Relaxed surfaces of ZnMn3Ga4 (P4/mmm)

Miller indices refer to the conventional cell with roughly a = 5.5 Å, c = 3.8 Å. A slab's termination, or an adsorbate's site, needn't be the most stable one. Unless it was free, the lattice is the bulk crystal's, which may come from another functional.

A (201) slab (16 Ga, 12 Mn and 4 Zn atoms), relaxed in RPBE:
32
Lattice="5.621 0 0 0 9.383 0 0 0 21.0877" pbc="T T F"
Zn 0 6.096 6.807
Ga 1.433 8.463 6.899
Ga 4.188 8.463 6.899
Ga 1.423 3.77 7.031
Ga 4.198 3.77 7.031
Mn 2.811 1.4 7.115
Mn 0 1.371 7.245
Mn 2.811 6.108 7.241
Zn 0 9.048 9.332
Ga 1.433 2.107 9.371
Ga 4.188 2.107 9.371
Ga 1.414 6.692 9.358
Ga 4.207 6.692 9.358
Mn 2.811 4.413 9.465
Mn 2.811 9.073 9.48
Mn 0 4.375 9.554
Mn 0 7.297 11.533
Mn 2.811 2.599 11.608
Mn 2.811 7.259 11.622
Ga 1.433 0.182 11.717
Ga 4.188 0.182 11.717
Ga 1.414 4.98 11.73
Ga 4.208 4.98 11.73
Zn 0 2.624 11.756
Mn 0 0.917 13.842
Mn 2.811 5.563 13.847
Mn 2.811 0.889 13.973
Ga 1.423 7.902 14.057
Ga 4.198 7.902 14.057
Ga 1.433 3.208 14.188
Ga 4.188 3.208 14.188
Zn 0 5.576 14.281

A (201) slab with H added as an adsorbate (32 Ga, 1 H, 24 Mn and 8 Zn atoms, net moment 0.5 μB), relaxed in RPBE with the first 32 atoms held:
65
Lattice="5.621 9.383 0 -5.621 9.383 0 0 0 21.0877" pbc="T T F"
Zn 0 6.096 5.557
Ga -4.188 8.463 5.649
Ga -1.433 8.463 5.649
Ga 1.433 8.463 5.649
Ga 4.188 8.463 5.649
Zn 0 15.479 5.557
Ga -1.423 3.77 5.781
Ga 1.423 3.77 5.781
Ga -1.423 13.153 5.781
Ga 1.423 13.153 5.781
Mn -2.811 10.783 5.865
Mn 2.811 10.783 5.865
Mn 0 1.371 5.995
Mn -2.811 6.108 5.991
Mn 2.811 6.108 5.991
Mn 0 10.754 5.995
Ga -1.414 6.692 8.108
Ga 1.414 6.692 8.108
Zn 0 9.048 8.082
Ga -4.188 11.49 8.121
Ga -1.433 11.49 8.121
Ga 1.433 11.49 8.121
Ga 4.188 11.49 8.121
Ga -1.414 16.075 8.108
Ga 1.414 16.075 8.108
Zn 0 18.431 8.082
Mn -2.811 9.073 8.23
Mn 2.811 9.073 8.23
Mn -2.811 13.796 8.215
Mn 2.811 13.796 8.215
Mn 0 4.375 8.304
Mn 0 13.757 8.304
Mn -0.001 7.298 10.291
Mn -0.002 16.679 10.268
Mn -2.805 7.251 10.363
Mn 2.817 7.265 10.371
Mn -2.826 11.975 10.373
Mn 2.806 11.981 10.365
Zn -0.013 2.613 10.496
Ga -1.409 4.97 10.48
Ga 1.417 4.992 10.459
Ga -4.186 9.561 10.456
Ga -1.443 9.569 10.484
Ga 1.435 9.566 10.473
Ga 4.199 9.575 10.481
Zn -0.008 12.001 10.51
Ga -1.413 14.359 10.482
Ga 1.412 14.356 10.482
Mn 0.063 0.925 12.599
Mn -2.8 5.532 12.598
Mn 2.815 5.581 12.589
Mn -0.007 10.289 12.593
Ga -4.215 7.801 12.71
Mn 2.831 10.265 12.736
Ga 1.436 3.285 12.847
Ga -1.442 7.91 12.811
Ga 1.429 7.913 12.816
Ga 4.217 7.899 12.784
Mn -2.869 10.252 12.769
Ga -1.416 3.197 12.947
Ga -1.448 12.56 12.949
Ga 1.438 12.565 12.947
Zn -0.021 5.611 13.03
Zn -0.025 14.912 13.058
H -4.299 10.181 13.778

A (201) slab with N added as an adsorbate (32 Ga, 24 Mn, 1 N and 8 Zn atoms, net moment 1.3 μB), relaxed in RPBE with the first 32 atoms held:
65
Lattice="5.621 9.383 0 -5.621 9.383 0 0 0 21.0877" pbc="T T F"
Zn 0 6.096 5.557
Ga -4.188 8.463 5.649
Ga -1.433 8.463 5.649
Ga 1.433 8.463 5.649
Ga 4.188 8.463 5.649
Zn 0 15.479 5.557
Ga -1.423 3.77 5.781
Ga 1.423 3.77 5.781
Ga -1.423 13.153 5.781
Ga 1.423 13.153 5.781
Mn -2.811 10.783 5.865
Mn 2.811 10.783 5.865
Mn 0 1.371 5.995
Mn -2.811 6.108 5.991
Mn 2.811 6.108 5.991
Mn 0 10.754 5.995
Ga -1.414 6.692 8.108
Ga 1.414 6.692 8.108
Zn 0 9.048 8.082
Ga -4.188 11.49 8.121
Ga -1.433 11.49 8.121
Ga 1.433 11.49 8.121
Ga 4.188 11.49 8.121
Ga -1.414 16.075 8.108
Ga 1.414 16.075 8.108
Zn 0 18.431 8.082
Mn -2.811 9.073 8.23
Mn 2.811 9.073 8.23
Mn -2.811 13.796 8.215
Mn 2.811 13.796 8.215
Mn 0 4.375 8.304
Mn 0 13.757 8.304
Mn 0 7.305 10.302
Mn 0.001 16.691 10.268
Mn -2.801 7.26 10.421
Mn 2.807 7.261 10.358
Ga -1.423 9.572 10.448
Mn -2.811 11.99 10.372
Mn 2.807 11.978 10.371
Zn 0.004 2.613 10.509
Ga -1.41 4.967 10.482
Ga 1.407 4.984 10.476
Ga -4.174 9.58 10.471
Ga 1.421 9.572 10.475
Ga 4.182 9.564 10.47
Zn 0.014 12.011 10.483
Ga -1.413 14.376 10.454
Ga 1.407 14.368 10.461
Mn 0.011 0.889 12.588
Mn -2.856 5.456 12.595
Mn 2.828 5.534 12.58
Mn -0.055 10.351 12.601
Ga 1.465 7.844 12.734
Ga -4.242 7.868 12.735
Mn -2.737 10.245 12.731
Mn 2.775 10.235 12.735
Ga -1.433 7.592 12.846
Ga 4.2 7.89 12.804
Ga -1.438 12.632 12.823
Ga -1.435 3.159 12.938
Ga 1.457 3.141 12.952
Ga 1.413 12.561 12.954
Zn 0.076 5.464 13.097
Zn -0.005 14.946 13.054
N -1.345 9.428 13.562

A (201) slab with N added as an adsorbate (32 Ga, 24 Mn, 1 N and 8 Zn atoms, net moment 1.1 μB), relaxed in RPBE with the first 32 atoms held:
65
Lattice="5.621 9.383 0 -5.621 9.383 0 0 0 21.0877" pbc="T T F"
Zn 0 6.096 5.557
Ga -4.188 8.463 5.649
Ga -1.433 8.463 5.649
Ga 1.433 8.463 5.649
Ga 4.188 8.463 5.649
Zn 0 15.479 5.557
Ga -1.423 3.77 5.781
Ga 1.423 3.77 5.781
Ga -1.423 13.153 5.781
Ga 1.423 13.153 5.781
Mn -2.811 10.783 5.865
Mn 2.811 10.783 5.865
Mn 0 1.371 5.995
Mn -2.811 6.108 5.991
Mn 2.811 6.108 5.991
Mn 0 10.754 5.995
Ga -1.414 6.692 8.108
Ga 1.414 6.692 8.108
Zn 0 9.048 8.082
Ga -4.188 11.49 8.121
Ga -1.433 11.49 8.121
Ga 1.433 11.49 8.121
Ga 4.188 11.49 8.121
Ga -1.414 16.075 8.108
Ga 1.414 16.075 8.108
Zn 0 18.431 8.082
Mn -2.811 9.073 8.23
Mn 2.811 9.073 8.23
Mn -2.811 13.796 8.215
Mn 2.811 13.796 8.215
Mn 0 4.375 8.304
Mn 0 13.757 8.304
Mn -0.007 7.286 10.311
Mn -0.004 16.69 10.27
Ga 1.419 4.996 10.45
Mn -2.81 7.259 10.361
Mn 2.811 7.272 10.382
Mn -2.806 11.99 10.395
Mn 2.808 11.98 10.355
Ga -1.421 4.971 10.469
Ga -4.19 9.584 10.468
Ga -1.444 9.566 10.473
Ga 1.428 9.561 10.465
Ga 4.187 9.582 10.463
Zn 0.012 11.993 10.484
Ga -1.409 14.368 10.459
Ga 1.409 14.362 10.476
Zn 0.01 2.634 10.556
Mn 0.033 0.888 12.634
Mn -2.818 5.55 12.596
Mn 2.827 5.598 12.554
Mn -0.018 10.289 12.589
Ga -4.212 7.805 12.702
Mn -2.873 10.25 12.729
Mn 2.801 10.266 12.709
Ga -1.468 7.93 12.837
Ga 1.423 7.915 12.808
Ga 4.201 7.894 12.788
Ga -1.492 3.204 12.896
Ga -1.406 12.591 12.853
Ga 1.412 12.563 12.945
Zn -0.08 5.638 13.037
Ga 1.49 3.471 13.1
Zn -0.021 14.944 13.051
N -4.246 10.986 13.684

A (201) slab (32 Ga, 24 Mn and 8 Zn atoms), relaxed in RPBE with the first 32 atoms held:
64
Lattice="5.621 9.383 0 -5.621 9.383 0 0 0 21.0877" pbc="T T F"
Zn 0 6.096 5.557
Ga -4.188 8.463 5.649
Ga -1.433 8.463 5.649
Ga 1.433 8.463 5.649
Ga 4.188 8.463 5.649
Zn 0 15.479 5.557
Ga -1.423 3.77 5.781
Ga 1.423 3.77 5.781
Ga -1.423 13.153 5.781
Ga 1.423 13.153 5.781
Mn -2.811 10.783 5.865
Mn 2.811 10.783 5.865
Mn 0 1.371 5.995
Mn -2.811 6.108 5.991
Mn 2.811 6.108 5.991
Mn 0 10.754 5.995
Ga -1.414 6.692 8.108
Ga 1.414 6.692 8.108
Zn 0 9.048 8.082
Ga -4.188 11.49 8.121
Ga -1.433 11.49 8.121
Ga 1.433 11.49 8.121
Ga 4.188 11.49 8.121
Ga -1.414 16.075 8.108
Ga 1.414 16.075 8.108
Zn 0 18.431 8.082
Mn -2.811 9.073 8.23
Mn 2.811 9.073 8.23
Mn -2.811 13.796 8.215
Mn 2.811 13.796 8.215
Mn 0 4.375 8.304
Mn 0 13.757 8.304
Mn 0.001 7.299 10.286
Mn 0.001 16.685 10.285
Mn -2.809 7.259 10.375
Mn 2.81 7.259 10.375
Mn -2.81 11.979 10.361
Mn 2.812 11.981 10.363
Zn 0.003 2.623 10.508
Ga -1.411 4.98 10.481
Ga 1.413 4.98 10.481
Ga -4.186 9.567 10.464
Ga -1.433 9.563 10.465
Ga 1.433 9.567 10.465
Ga 4.186 9.567 10.466
Zn 0.005 12.007 10.506
Ga -1.411 14.364 10.478
Ga 1.414 14.365 10.48
Mn 0.001 0.912 12.582
Mn -2.81 5.559 12.594
Mn 2.815 5.562 12.593
Mn -0.002 10.294 12.584
Mn -2.809 10.263 12.726
Mn 2.808 10.266 12.728
Ga -4.198 7.899 12.801
Ga -1.419 7.89 12.81
Ga 1.421 7.899 12.797
Ga 4.201 7.901 12.806
Ga -1.432 3.202 12.937
Ga 1.433 3.203 12.94
Ga -1.433 12.592 12.931
Ga 1.433 12.588 12.944
Zn 0.001 5.569 13.037
Zn 0 14.955 13.039
